Relaxed point defects in Tl2HfO3 (P21/m)

Each is one defect in a periodic cell, named by the atoms that it adds and removes. Nearby atoms may have rearranged, and its site needn't be the most stable one. Unless it was free, the lattice is the bulk crystal's, which may come from another functional.

One interstitial N atom (Hf8NO24Tl16, charge -3), relaxed in HSE06:
49
Lattice="7.3871 -6.5548 0.307 -7.3871 -6.5548 -0.307 -5.4704 0 -8.958" pbc="T T T"
Tl -7.316 -10.607 -8.95
Tl -7.438 -7.502 -8.915
Tl -4.447 -2.489 -8.906
Tl -3.566 -9.003 -8.84
Tl -7.387 -4.495 -8.836
Tl 0.043 -7.051 -8.545
N -6.7 -2.499 -8.321
O -4.503 -10.668 -7.105
O -4.501 -7.378 -7.096
O -9.459 -5.72 -7.14
O -4.47 -0.785 -7.071
O -4.432 -4.174 -7.047
O -2.095 -9.014 -6.813
O -2.034 -5.76 -6.814
O -1.976 -2.452 -6.794
Tl -6.11 -9.048 -6.148
Tl -6.005 -5.705 -6.119
Hf -2.888 -10.661 -5.874
Hf -2.882 -7.363 -5.867
Hf -2.809 -4.065 -5.894
Hf -2.83 -0.857 -5.899
Tl 0.94 -9.012 -5.775
Tl 1.382 -5.816 -5.745
O -3.734 -12.282 -4.75
O -3.767 -9.012 -4.749
O -3.728 -5.737 -4.75
O -3.638 -2.455 -4.749
O -9.038 -7.303 -4.512
O -1.696 -10.623 -4.189
O -1.69 -7.385 -4.18
O -1.65 -4.141 -4.188
Tl -6.647 -7.319 -3.283
Hf -2.488 -12.283 -3.036
Hf -2.557 -9.004 -3.022
Hf -2.503 -5.719 -3.026
Hf -2.473 -2.444 -3.023
Tl 0.721 -4.138 -2.938
Tl 0.78 -10.583 -2.801
Tl 0.739 -7.396 -2.821
O -0.698 -2.42 -2.209
O -3.311 -10.659 -2.066
O -3.331 -7.352 -2.075
O -0.781 -12.238 -1.992
O -0.81 -5.727 -1.99
O -3.26 -4.066 -2.048
O -0.876 -8.979 -1.945
O 4.117 -7.369 -1.765
Tl -5.507 -5.838 -0.24
Tl 1.945 -5.641 0.066

One interstitial N atom (Hf8NO24Tl16, charge -2, atomic moments summing to 0.8 μB), relaxed in HSE06:
49
Lattice="7.3871 -6.5548 0.307 -7.3871 -6.5548 -0.307 -5.4704 0 -8.958" pbc="T T T"
Tl -7.232 -7.341 -8.951
Tl -7.339 -4.077 -8.967
Tl -7.398 -10.649 -8.902
Tl -3.709 -8.972 -8.798
Tl -3.804 -5.757 -8.809
Tl 0.021 -7.377 -8.67
O -9.345 -5.533 -7.287
O -4.451 -4.102 -7.156
O -4.09 -0.8 -7.216
O -4.432 -10.64 -7.133
O -4.521 -7.387 -7.046
O -2.009 -2.668 -7.027
O -2.039 -5.789 -6.864
O -2.018 -8.965 -6.843
N -7.545 -7.414 -6.66
Hf -9.74 -7.379 -6.338
Tl -6.276 -9.163 -5.957
Tl -5.813 -2.412 -6.032
Hf -2.813 -10.61 -5.906
Hf -2.909 -7.375 -5.878
Tl -6.387 -5.568 -5.902
Hf -2.834 -4.143 -5.933
Tl 1.603 -5.82 -5.73
O -3.593 -12.323 -4.874
O -3.588 -2.421 -4.887
O -3.732 -9.013 -4.767
O -3.735 -5.739 -4.77
O -1.715 -10.629 -4.096
O -1.729 -7.373 -4.091
O -1.714 -4.119 -4.137
O -1.661 -0.802 -4.073
Tl -6.827 -7.38 -3.083
Hf -2.631 -2.45 -3.052
Hf -2.653 -12.288 -3.025
Hf -2.675 -9.006 -2.993
Hf -2.661 -5.739 -3.011
Tl 0.505 -7.415 -2.862
Tl 0.573 -4.152 -2.842
Tl 0.577 -10.659 -2.664
O -3.482 -10.666 -2.082
O -3.507 -7.365 -2.097
O -3.44 -4.069 -2.086
O -1.004 -2.451 -1.857
O -1.055 -12.307 -1.78
O -1.064 -9.009 -1.762
O 3.92 -7.383 -1.803
O -1.02 -5.715 -1.803
Tl -5.513 -5.697 -0.237
Tl 1.84 -2.472 0.056

One interstitial Al atom (AlHf8O24Tl16, charge +3), loosely relaxed in r2SCAN+rVV10:
49
Lattice="7.3871 -6.5548 0.307 -7.3871 -6.5548 -0.307 -5.4704 0 -8.958" pbc="T T T"
Tl -7.162 -10.661 -9.014
Tl -7.187 -7.385 -8.996
Tl -7.231 -4.137 -8.995
Tl 0.242 -7.376 -8.706
O -4.496 -10.69 -7.208
O -4.499 -7.351 -7.208
O -9.365 -5.687 -7.236
O -4.427 -3.942 -6.955
O -4.415 -0.969 -6.965
O -1.986 -5.787 -6.933
O -1.958 -9.013 -6.837
O -1.9 -2.462 -6.82
Hf -9.978 -7.305 -6.243
Al -4.884 -2.451 -6.197
Tl -6.103 -9.018 -6.109
Tl -6.012 -5.692 -6.054
Hf -2.947 -10.675 -5.951
Hf -2.947 -7.356 -5.95
Hf -2.599 -4.167 -5.939
Tl 1.344 -5.786 -5.761
Tl -0.126 -9.029 -5.528
O -3.767 -9.016 -4.853
O -3.644 -12.285 -4.834
O -3.659 -5.739 -4.839
O -3.79 -2.451 -4.816
O -1.597 -10.538 -4.273
O -1.618 -7.464 -4.264
O -1.687 -4.063 -4.139
O -1.674 -0.849 -4.138
Tl -6.792 -7.396 -3.214
Hf -2.575 -9.011 -3.072
Hf -2.602 -12.305 -3.017
Hf -2.615 -5.726 -3.017
Hf -2.641 -2.457 -2.988
Tl 0.575 -4.079 -2.887
Tl 0.725 -10.674 -2.752
Tl 0.659 -7.333 -2.756
O -3.414 -10.637 -2.162
O -3.42 -7.387 -2.151
O -3.442 -4.125 -2.091
O -0.946 -12.275 -1.869
O -0.973 -5.741 -1.857
O -0.954 -9.005 -1.849
O 3.954 -7.336 -1.781
O -1.015 -2.459 -1.821
Tl -5.5 -5.771 -0.312
Tl 2.291 -2.458 -0.264
Tl 1.881 -9.001 -0.004
Tl 1.951 -5.696 -0.019

One interstitial Al atom (AlHf8O24Tl16, charge +1), relaxed in r2SCAN+rVV10:
49
Lattice="7.3871 -6.5548 0.307 -7.3871 -6.5548 -0.307 -5.4704 0 -8.958" pbc="T T T"
Tl -7.182 -10.685 -8.97
Tl -7.154 -7.341 -8.959
Tl -7.53 -4.069 -8.92
Tl 0.227 -7.453 -8.642
O -4.445 -10.718 -7.165
O -4.434 -7.391 -7.152
O -9.26 -5.677 -7.177
O -4.168 -3.994 -7.171
O -4.237 -0.98 -7.173
O -1.847 -5.843 -6.868
O -1.717 -2.471 -6.8
O -1.821 -9.044 -6.655
Al -4.807 -2.503 -6.505
Hf -9.914 -7.341 -6.295
Tl -6.021 -9.045 -6.079
Tl -5.922 -5.635 -6.147
Hf -2.495 -4.172 -5.986
Hf -2.879 -10.694 -5.911
Hf -2.864 -7.38 -5.917
Tl 1.448 -5.868 -5.726
Tl 0.107 -9.096 -5.225
O -3.758 -2.476 -5.009
O -3.682 -12.369 -4.893
O -3.681 -5.703 -4.909
O -3.77 -9.033 -4.834
O -1.687 -0.86 -4.154
O -1.766 -10.682 -4.136
O -1.76 -7.381 -4.122
O -1.698 -4.094 -4.131
Tl -6.889 -7.355 -3.272
Hf -2.705 -2.467 -3.072
Hf -2.68 -12.311 -3.026
Hf -2.647 -9.03 -3.034
Hf -2.741 -5.751 -3.032
Tl 0.439 -4.12 -2.817
Tl 0.566 -7.334 -2.685
Tl 0.697 -10.622 -2.573
O -3.605 -4.091 -2.234
O -3.509 -10.668 -2.117
O -3.55 -7.409 -2.13
O 3.802 -7.393 -1.937
O -1.106 -2.455 -1.868
O -1.062 -12.344 -1.829
O -1.08 -9.003 -1.77
O -1.152 -5.71 -1.821
Tl 2.205 -2.498 -0.426
Tl -5.544 -5.781 -0.322
Tl 2.055 -5.833 -0.052
Tl 2.09 -9.045 0.004

One interstitial Al atom (AlHf8O24Tl16, charge +2, atomic moments summing to 0.5 μB), relaxed in r2SCAN+rVV10:
49
Lattice="7.3871 -6.5548 0.307 -7.3871 -6.5548 -0.307 -5.4704 0 -8.958" pbc="T T T"
Tl -7.173 -10.687 -8.988
Tl -7.162 -7.382 -8.979
Tl -7.383 -4.122 -8.964
Tl 0.227 -7.42 -8.676
O -4.476 -10.718 -7.181
O -4.467 -7.385 -7.177
O -9.301 -5.681 -7.207
O -4.323 -3.975 -7.055
O -4.293 -0.961 -7.098
O -1.933 -5.822 -6.911
O -1.897 -9.043 -6.759
O -1.811 -2.483 -6.819
Al -4.835 -2.453 -6.374
Hf -9.927 -7.327 -6.274
Tl -6.056 -9.047 -6.09
Tl -5.961 -5.678 -6.093
Hf -2.561 -4.179 -5.964
Hf -2.913 -10.698 -5.929
Hf -2.904 -7.382 -5.934
Tl 1.404 -5.843 -5.737
Tl -0.014 -9.066 -5.357
O -3.671 -12.351 -4.872
O -3.676 -5.734 -4.873
O -3.778 -2.456 -4.925
O -3.767 -9.034 -4.841
O -1.716 -10.652 -4.181
O -1.694 -7.424 -4.183
O -1.701 -4.088 -4.139
O -1.678 -0.862 -4.144
Tl -6.848 -7.389 -3.232
Hf -2.646 -12.313 -3.025
Hf -2.617 -9.037 -3.046
Hf -2.674 -5.753 -3.025
Hf -2.682 -2.467 -3.032
Tl 0.498 -4.101 -2.859
Tl 0.71 -10.669 -2.692
Tl 0.621 -7.348 -2.714
O -3.518 -4.117 -2.154
O -3.473 -10.665 -2.132
O -3.48 -7.409 -2.129
O -1.01 -12.32 -1.847
O -1.011 -9.024 -1.814
O 3.876 -7.377 -1.849
O -1.055 -5.737 -1.843
O -1.067 -2.469 -1.849
Tl -5.546 -5.792 -0.33
Tl 2.27 -2.486 -0.328
Tl 1.975 -9.037 0.014
Tl 1.985 -5.753 -0.039

One interstitial Al atom (AlHf8O24Tl16, charge +3), relaxed in HSE06:
49
Lattice="7.3871 -6.5548 0.307 -7.3871 -6.5548 -0.307 -5.4704 0 -8.958" pbc="T T T"
Tl -7.195 -7.392 -9.018
Tl -7.221 -4.143 -9.021
O -4.493 -10.691 -7.202
O -4.492 -7.353 -7.205
O -9.386 -5.692 -7.227
O -2.004 -5.779 -6.925
O -4.431 -3.941 -6.936
O -4.421 -0.971 -6.943
O -1.959 -9.013 -6.824
O -1.917 -2.46 -6.807
Hf -9.989 -7.305 -6.234
Al -4.884 -2.453 -6.179
Tl -6.09 -9.018 -6.123
Tl -6.005 -5.693 -6.062
Hf -2.954 -10.68 -5.939
Hf -2.952 -7.351 -5.94
Hf -2.609 -4.165 -5.93
Tl 1.341 -5.79 -5.771
Tl -0.139 -9.029 -5.532
O -3.763 -9.016 -4.854
O -3.645 -12.285 -4.828
O -3.657 -5.742 -4.834
O -3.787 -2.452 -4.807
O -1.599 -10.532 -4.275
O -1.622 -7.469 -4.265
O -1.693 -4.063 -4.138
O -1.681 -0.849 -4.138
Tl -6.796 -7.392 -3.23
Hf -2.576 -9.011 -3.073
Hf -2.599 -12.306 -3.02
Hf -2.611 -5.727 -3.021
Hf -2.63 -2.457 -2.99
Tl 0.57 -4.08 -2.904
Tl 0.72 -10.668 -2.763
Tl 0.649 -7.336 -2.773
O -3.4 -10.642 -2.165
O -3.406 -7.385 -2.153
O -3.424 -4.124 -2.094
O -0.942 -12.271 -1.881
O -0.954 -9.003 -1.857
O -0.969 -5.74 -1.867
O 3.975 -7.338 -1.781
O -1.005 -2.46 -1.826
Tl -5.493 -5.755 -0.294
Tl 2.281 -2.454 -0.237
Tl -1.698 -10.66 -0.079
Tl 1.87 -9 0.013
Tl 1.964 -5.707 -0.008
Tl 5.733 -7.374 0.228

One interstitial Al atom (AlHf8O24Tl16, charge +2, atomic moments summing to 0.5 μB), loosely relaxed in HSE06:
49
Lattice="7.3871 -6.5548 0.307 -7.3871 -6.5548 -0.307 -5.4704 0 -8.958" pbc="T T T"
Tl -7.179 -10.686 -9.007
Tl -7.167 -7.39 -8.998
Tl -7.383 -4.127 -8.983
Tl 0.23 -7.424 -8.693
O -4.468 -10.718 -7.174
O -4.457 -7.385 -7.172
O -9.312 -5.686 -7.201
O -4.29 -0.964 -7.099
O -4.326 -3.975 -7.05
O -1.946 -5.814 -6.908
O -1.824 -2.482 -6.807
O -1.888 -9.041 -6.742
Al -4.824 -2.451 -6.372
Hf -9.937 -7.326 -6.267
Tl -6.036 -9.047 -6.097
Tl -5.946 -5.681 -6.097
Hf -2.57 -4.177 -5.956
Hf -2.909 -10.701 -5.922
Hf -2.902 -7.378 -5.927
Tl 1.418 -5.849 -5.743
Tl -0.026 -9.058 -5.369
O -3.67 -12.349 -4.871
O -3.673 -5.736 -4.87
O -3.776 -2.457 -4.921
O -3.758 -9.034 -4.843
O -1.719 -10.649 -4.18
O -1.698 -7.427 -4.183
O -1.706 -4.09 -4.141
O -1.685 -0.858 -4.143
Tl -6.865 -7.384 -3.235
Hf -2.647 -12.306 -3.03
Hf -2.616 -9.039 -3.049
Hf -2.67 -5.758 -3.03
Hf -2.676 -2.469 -3.038
Tl 0.482 -4.107 -2.864
Tl 0.695 -10.659 -2.684
Tl 0.609 -7.353 -2.714
O -3.504 -4.119 -2.158
O -3.467 -10.664 -2.132
O -3.472 -7.41 -2.133
O 3.887 -7.379 -1.857
O -1.068 -2.471 -1.852
O -1.018 -12.32 -1.849
O -1.019 -9.021 -1.811
O -1.057 -5.74 -1.847
Tl -5.548 -5.778 -0.317
Tl 2.279 -2.483 -0.317
Tl 1.984 -9.035 0.034
Tl 1.988 -5.761 -0.028

One interstitial Al atom (AlHf8O24Tl16, charge +1), relaxed in HSE06:
49
Lattice="7.3871 -6.5548 0.307 -7.3871 -6.5548 -0.307 -5.4704 0 -8.958" pbc="T T T"
Tl -7.189 -10.693 -8.985
Tl -7.155 -7.346 -8.976
Tl -7.547 -4.069 -8.924
Tl 0.224 -7.469 -8.658
O -4.433 -10.719 -7.153
O -9.262 -5.679 -7.167
O -4.169 -3.994 -7.165
O -4.225 -0.979 -7.173
O -4.414 -7.387 -7.144
O -1.845 -5.835 -6.857
O -1.728 -2.472 -6.784
O -1.78 -9.045 -6.61
Al -4.788 -2.499 -6.514
Hf -9.91 -7.339 -6.29
Tl -5.989 -9.042 -6.088
Tl -5.895 -5.635 -6.145
Hf -2.498 -4.172 -5.98
Hf -2.868 -10.699 -5.903
Hf -2.848 -7.374 -5.91
Tl 1.47 -5.874 -5.716
Tl 0.117 -9.087 -5.262
O -3.761 -2.475 -5.013
O -3.679 -12.367 -4.893
O -3.676 -5.705 -4.909
O -3.758 -9.034 -4.843
O -1.695 -0.855 -4.151
O -1.775 -10.684 -4.129
O -1.769 -7.379 -4.115
O -1.705 -4.095 -4.13
Tl -6.92 -7.353 -3.274
Hf -2.711 -2.469 -3.079
Hf -2.689 -12.308 -3.026
Hf -2.652 -9.031 -3.043
Hf -2.749 -5.756 -3.033
Tl 0.41 -4.129 -2.816
Tl 0.551 -7.346 -2.678
Tl 0.684 -10.598 -2.582
O -3.607 -4.09 -2.245
O -3.514 -10.665 -2.12
O -3.553 -7.415 -2.134
O 3.795 -7.397 -1.952
O -1.116 -2.461 -1.875
O -1.078 -12.349 -1.826
O -1.101 -9.005 -1.764
O -1.166 -5.709 -1.823
Tl 2.214 -2.492 -0.438
Tl -5.566 -5.756 -0.312
Tl 2.125 -9.043 0.009
Tl 2.064 -5.844 -0.047

One interstitial S atom (Hf8O24STl16, charge -2), loosely relaxed in r2SCAN+rVV10:
49
Lattice="7.3871 -6.5548 0.307 -7.3871 -6.5548 -0.307 -5.4704 0 -8.958" pbc="T T T"
Tl -10.908 -5.731 -9.174
Tl -8.018 -10.69 -8.953
Tl -7.763 -7.348 -9.003
Tl -7.143 -4.107 -8.973
Tl -3.778 -2.429 -8.829
Tl 0.219 -7.331 -8.634
Tl -5.775 -9.144 -7.588
O -4.386 -7.275 -7.192
O -4.23 -10.795 -7.15
O -9.29 -5.806 -7.057
O -4.482 -4.077 -7.143
O -4.514 -0.83 -7.04
O -1.882 -8.994 -6.874
O -1.986 -5.708 -6.796
O -2.116 -2.465 -6.829
Hf -2.691 -10.643 -5.915
Hf -2.808 -7.386 -5.947
Tl -6.199 -5.949 -5.934
Hf -2.89 -4.122 -5.893
Tl -6.043 -2.543 -5.92
Hf -2.861 -0.826 -5.858
Tl 1.402 -5.607 -5.761
S -6.755 -8.702 -5.236
O -3.629 -9.032 -4.931
O -3.809 -12.262 -4.834
O -3.827 -5.75 -4.826
O -3.783 -2.478 -4.754
O -1.75 -10.715 -4.055
O -1.773 -7.309 -4.116
O -1.822 -4.146 -4.086
O -1.88 -0.752 -4.034
Hf -2.808 -9.009 -3.07
Hf -2.764 -5.725 -3.021
Tl 0.654 -4.118 -3.037
Hf -2.59 -2.455 -3.016
Tl -6.663 -7.313 -2.918
Tl 0.363 -7.357 -2.813
Hf 4.556 -5.741 -2.681
Tl 0.291 -10.673 -2.642
O -3.794 -10.612 -2.295
O -3.716 -7.381 -2.255
O -3.514 -4.051 -2.038
O -1.24 -8.981 -1.838
O -0.99 -2.478 -1.79
O -1.334 -12.171 -1.664
O 3.842 -7.439 -1.714
O -1.217 -5.819 -1.714
Tl 2.35 -8.971 -0.291
Tl 1.587 -5.732 0.04

One interstitial S atom (Hf8O24STl16), loosely relaxed in r2SCAN+rVV10:
49
Lattice="7.3871 -6.5548 0.307 -7.3871 -6.5548 -0.307 -5.4704 0 -8.958" pbc="T T T"
Tl -7.502 -10.638 -8.918
Tl -6.669 -7.458 -8.876
Tl -7.478 -4.234 -8.912
Tl 0.031 -7.442 -8.676
O -4.456 -10.63 -7.074
O -4.34 -7.389 -7.062
O -9.31 -5.741 -7.142
O -4.409 -4.134 -7.105
O -4.44 -0.847 -7.112
O -1.925 -9.045 -6.848
O -1.918 -5.747 -6.841
O -1.913 -2.509 -6.805
Tl -5.975 -2.493 -6.081
Tl -5.946 -9.024 -5.988
Tl -5.937 -5.753 -6.023
Hf -2.75 -0.848 -5.981
Hf -2.78 -10.687 -5.943
Hf -2.718 -7.39 -5.9
Hf -2.771 -4.112 -5.917
Tl 1.4 -5.748 -5.667
O -3.747 -12.302 -4.853
O -3.708 -9.028 -4.826
O -3.701 -5.756 -4.809
O -3.739 -2.472 -4.849
O -1.741 -10.666 -4.116
O -1.732 -7.392 -4.063
O -1.727 -4.115 -4.092
O -1.765 -0.813 -4.135
Tl -6.936 -7.377 -3.193
Hf -2.647 -9.101 -3.061
Hf -2.666 -5.656 -3.007
Hf -2.702 -2.437 -3.036
Tl 0.502 -10.669 -2.855
Tl 0.517 -7.392 -2.916
Tl 0.524 -4.082 -2.782
Hf 4.638 -5.762 -2.718
O -3.686 -7.412 -2.235
O -3.55 -10.652 -2.106
O -3.554 -4.045 -2.141
O -1.132 -12.298 -1.853
O -1.062 -9.018 -1.808
O 3.835 -7.387 -1.781
O -1.026 -5.763 -1.845
O -1.078 -2.452 -1.828
S -3.746 -6.854 -0.591
Tl -6.23 -5.666 -0.284
Tl 1.958 -9.043 0.034
Tl 1.671 -2.476 0.024
Tl 1.89 -5.745 0.071

One interstitial S atom (Hf8O24STl16, charge +2), loosely relaxed in r2SCAN+rVV10:
49
Lattice="7.3871 -6.5548 0.307 -7.3871 -6.5548 -0.307 -5.4704 0 -8.958" pbc="T T T"
Tl -7.124 -10.652 -8.997
Tl -7.139 -7.376 -8.984
Tl -7.498 -4.165 -8.991
S -5.141 -2.494 -7.714
O -4.55 -10.718 -7.19
O -4.526 -7.32 -7.185
O -9.478 -5.778 -7.233
O -4.434 -1.151 -7.156
O -4.448 -3.816 -7.082
O -2.015 -9.025 -6.866
O -2.063 -5.7 -6.913
O -1.841 -2.462 -6.755
Hf -2.94 -10.704 -5.981
Tl -6.082 -9.027 -6.024
Hf -2.915 -7.337 -5.979
Tl -6.048 -5.694 -6.006
Hf -2.708 -0.874 -5.853
Hf -2.701 -4.048 -5.843
Tl 1.309 -5.826 -5.706
Tl 0.161 -9.062 -5.459
O -3.762 -12.34 -4.858
O -3.762 -9.009 -4.871
O -3.751 -5.697 -4.855
O -3.667 -2.453 -4.798
O -1.722 -10.663 -4.248
O -1.698 -7.362 -4.239
O -1.684 -4.108 -4.107
O -1.686 -0.798 -4.12
Hf -2.634 -12.262 -3.053
Hf -2.552 -9.007 -3.135
Tl -6.87 -7.403 -3.141
Hf -2.65 -5.741 -3.044
Hf -2.724 -2.446 -2.976
Tl 0.753 -10.672 -2.736
Tl 0.664 -7.293 -2.745
Tl 0.485 -4.043 -2.743
O -3.433 -10.606 -2.172
O -3.432 -7.405 -2.18
O -3.527 -4.126 -2.107
O -0.936 -9.002 -1.901
O -1.009 -12.264 -1.847
O 3.878 -7.317 -1.798
O -1.048 -5.739 -1.82
O -1.094 -2.436 -1.792
Tl -4.707 -8.994 -0.674
Tl -5.508 -5.793 -0.338
Tl 1.995 -5.673 -0.024
Tl 1.807 -8.993 0.058
Tl 5.484 -7.334 0.228

One interstitial S atom (Hf8O24STl16, charge +4), loosely relaxed in r2SCAN+rVV10:
49
Lattice="7.3871 -6.5548 0.307 -7.3871 -6.5548 -0.307 -5.4704 0 -8.958" pbc="T T T"
Tl -7.344 -7.361 -8.996
Tl -7.533 -10.688 -8.91
Tl -7.362 -4.086 -8.868
Tl 0.025 -7.388 -8.609
S -5.212 -9.011 -7.363
O -9.377 -5.696 -7.285
O -4.364 -10.302 -7.193
O -4.344 -7.738 -7.184
O -4.486 -4.171 -7.186
O -4.454 -0.77 -7.226
O -2.004 -5.784 -6.954
O -2.016 -2.483 -6.988
O -1.81 -9.019 -6.782
Tl -5.982 -2.453 -6.073
Hf -2.796 -0.827 -6.056
Tl -6.06 -5.718 -6.041
Hf -2.829 -4.115 -6.025
Hf -2.605 -10.647 -5.901
Hf -2.605 -7.391 -5.887
Tl 1.388 -5.749 -5.799
O -3.741 -12.223 -4.942
O -3.744 -5.823 -4.914
O -3.724 -2.453 -4.947
Tl -5.926 -9.001 -4.848
O -3.672 -9.019 -4.83
O -1.765 -4.133 -4.199
O -1.755 -0.781 -4.215
O -1.711 -10.662 -4.115
O -1.703 -7.362 -4.105
Hf -2.638 -2.458 -3.184
Tl -7.148 -7.235 -3.052
Hf -2.776 -5.718 -3.081
Tl 0.419 -10.618 -2.884
Hf -2.693 -9.009 -2.947
Tl 0.469 -7.38 -2.945
Hf 4.587 -5.746 -2.787
Tl 0.287 -4.217 -2.687
O -3.541 -4.038 -2.185
O -3.553 -10.669 -2.12
O -3.563 -7.352 -2.128
O -1.126 -12.329 -1.876
O 3.832 -7.429 -1.89
O -1.042 -2.43 -1.904
O -1.046 -9 -1.817
O -1.11 -5.705 -1.827
Tl 2.31 -9.019 -0.68
Tl -5.412 -5.761 -0.446
Tl 1.888 -5.726 -0.075
Tl 1.665 -2.475 -0.002

One interstitial S atom (Hf8O24STl16, charge -1, atomic moments summing to 0.5 μB), loosely relaxed in r2SCAN+rVV10:
49
Lattice="7.3871 -6.5548 0.307 -7.3871 -6.5548 -0.307 -5.4704 0 -8.958" pbc="T T T"
Tl -7.589 -10.653 -8.917
Tl -6.646 -7.459 -8.862
Tl -7.517 -4.19 -8.895
Tl 0.02 -7.441 -8.656
O -4.452 -10.612 -7.076
O -9.293 -5.726 -7.141
O -4.384 -4.143 -7.096
O -4.399 -0.875 -7.112
O -4.336 -7.39 -7.048
O -1.899 -9.033 -6.766
O -1.878 -5.752 -6.764
O -1.886 -2.523 -6.793
Hf -10.111 -7.402 -6.303
Tl -5.957 -5.743 -6.086
Tl -5.961 -2.483 -6.076
Tl -5.955 -9.038 -5.985
Hf -2.783 -10.681 -5.941
Hf -2.731 -7.384 -5.875
Hf -2.762 -4.118 -5.901
Tl 1.381 -5.751 -5.709
O -3.74 -12.31 -4.879
O -3.719 -2.465 -4.859
O -3.73 -9.027 -4.807
O -3.726 -5.749 -4.795
O -1.733 -0.81 -4.159
O -1.739 -10.659 -4.124
O -1.72 -4.131 -4.084
O -1.75 -7.389 -4.039
Tl -6.921 -7.368 -3.206
Hf -2.651 -9.104 -3.059
Hf -2.679 -2.432 -3.056
Hf -2.694 -5.657 -2.995
Tl 0.511 -7.38 -2.89
Tl 0.519 -10.652 -2.828
Hf 4.639 -5.766 -2.747
Tl 0.529 -4.114 -2.739
O -3.577 -10.666 -2.158
O -3.693 -7.423 -2.211
O -3.576 -4.024 -2.185
O -1.144 -12.301 -1.879
O 3.803 -7.389 -1.869
O -1.056 -2.429 -1.854
O -1.073 -9.031 -1.799
O -1.074 -5.756 -1.828
S -3.771 -6.827 -0.577
Tl -6.328 -5.652 -0.285
Tl 2.069 -9.048 0.004
Tl 1.915 -5.796 0.049
Tl 1.717 -2.505 0.029

One interstitial S atom (Hf8O24STl16, charge +1, atomic moments summing to 0.8 μB), loosely relaxed in r2SCAN+rVV10:
49
Lattice="7.3871 -6.5548 0.307 -7.3871 -6.5548 -0.307 -5.4704 0 -8.958" pbc="T T T"
Tl -11.657 -5.687 -9.184
Tl -7.512 -10.635 -8.907
Tl -6.649 -7.437 -8.891
Tl -7.42 -4.196 -8.927
Tl 0.026 -7.438 -8.657
O -9.336 -5.75 -7.169
O -4.452 -10.672 -7.118
O -4.41 -7.399 -7.11
O -4.441 -4.137 -7.101
O -4.459 -0.825 -7.115
O -1.962 -9.038 -6.861
O -1.964 -5.761 -6.854
O -1.953 -2.51 -6.84
Tl -6.007 -2.49 -6.076
Tl -5.984 -9.053 -6.009
Tl -5.952 -5.751 -6.003
Hf -2.764 -0.852 -5.969
Hf -2.783 -10.694 -5.946
Hf -2.781 -7.396 -5.914
Hf -2.794 -4.11 -5.928
Tl 1.383 -5.751 -5.627
O -3.728 -12.297 -4.838
O -3.739 -9.049 -4.83
O -3.729 -5.757 -4.81
O -3.736 -2.464 -4.847
O -1.721 -10.645 -4.12
O -1.77 -7.396 -4.079
O -1.721 -4.119 -4.114
O -1.743 -0.812 -4.137
Tl -6.925 -7.385 -3.189
Hf -2.641 -9.11 -3.074
Hf -2.704 -12.313 -3.018
Hf -2.636 -5.636 -3.042
Hf -2.69 -2.437 -3.038
Tl 0.515 -7.4 -2.927
Tl 0.54 -10.655 -2.83
Tl 0.556 -4.085 -2.768
O -3.656 -7.389 -2.161
O -3.523 -10.66 -2.099
O -3.528 -4.052 -2.137
O -1.075 -12.291 -1.819
O -1.078 -8.993 -1.785
O 3.866 -7.376 -1.781
O -1.023 -5.777 -1.835
O -1.064 -2.454 -1.832
S -3.747 -6.83 -0.57
Tl 2.006 -9.047 0.005
Tl 1.918 -5.743 0.043
Tl 1.646 -2.505 0.049

One interstitial S atom (Hf8O24STl16, charge +3, atomic moments summing to 0.8 μB), loosely relaxed in r2SCAN+rVV10:
49
Lattice="7.3871 -6.5548 0.307 -7.3871 -6.5548 -0.307 -5.4704 0 -8.958" pbc="T T T"
Tl -7.489 -10.737 -8.998
Tl -7.096 -4.088 -9.003
Tl -3.725 -2.437 -8.884
Tl 0.262 -7.39 -8.667
S -5.086 -9.037 -7.68
O -9.492 -5.708 -7.233
O -4.58 -4.17 -7.201
O -4.595 -0.763 -7.179
O -4.497 -10.318 -7.072
O -4.501 -7.744 -7.088
O -2.12 -5.783 -6.938
O -2.081 -2.464 -6.881
O -1.914 -9.018 -6.823
Tl -6.167 -5.773 -6.007
Hf -2.993 -4.159 -5.978
Tl -6.129 -2.467 -6.013
Hf -2.99 -0.775 -5.977
Tl -7.382 -9.027 -5.855
Hf -2.683 -10.616 -5.829
Hf -2.693 -7.42 -5.833
Tl 1.277 -5.698 -5.685
O -3.77 -12.232 -4.853
O -3.764 -5.797 -4.851
O -3.804 -2.464 -4.87
O -3.637 -9.017 -4.789
O -1.715 -4.092 -4.274
O -1.724 -0.818 -4.264
O -1.664 -10.68 -4.112
O -1.663 -7.351 -4.122
Hf -2.542 -2.458 -3.167
Hf -2.647 -12.315 -3.051
Tl -6.726 -7.328 -3.076
Hf -2.619 -5.704 -3.063
Hf -2.706 -9.006 -2.966
Tl 0.495 -10.626 -2.765
Tl 0.529 -7.387 -2.818
Tl 0.755 -4.1 -2.774
O -3.438 -4.045 -2.175
O -3.502 -10.693 -2.101
O -3.48 -7.312 -2.095
O 3.938 -7.429 -1.866
O -1.003 -5.698 -1.853
O -0.943 -2.447 -1.922
O -1.046 -12.316 -1.831
O -1.067 -9.006 -1.785
Tl 2.649 -9.01 -0.476
Tl -5.331 -5.715 -0.393
Tl -1.908 -7.325 -0.083
Tl 1.92 -5.759 -0.047
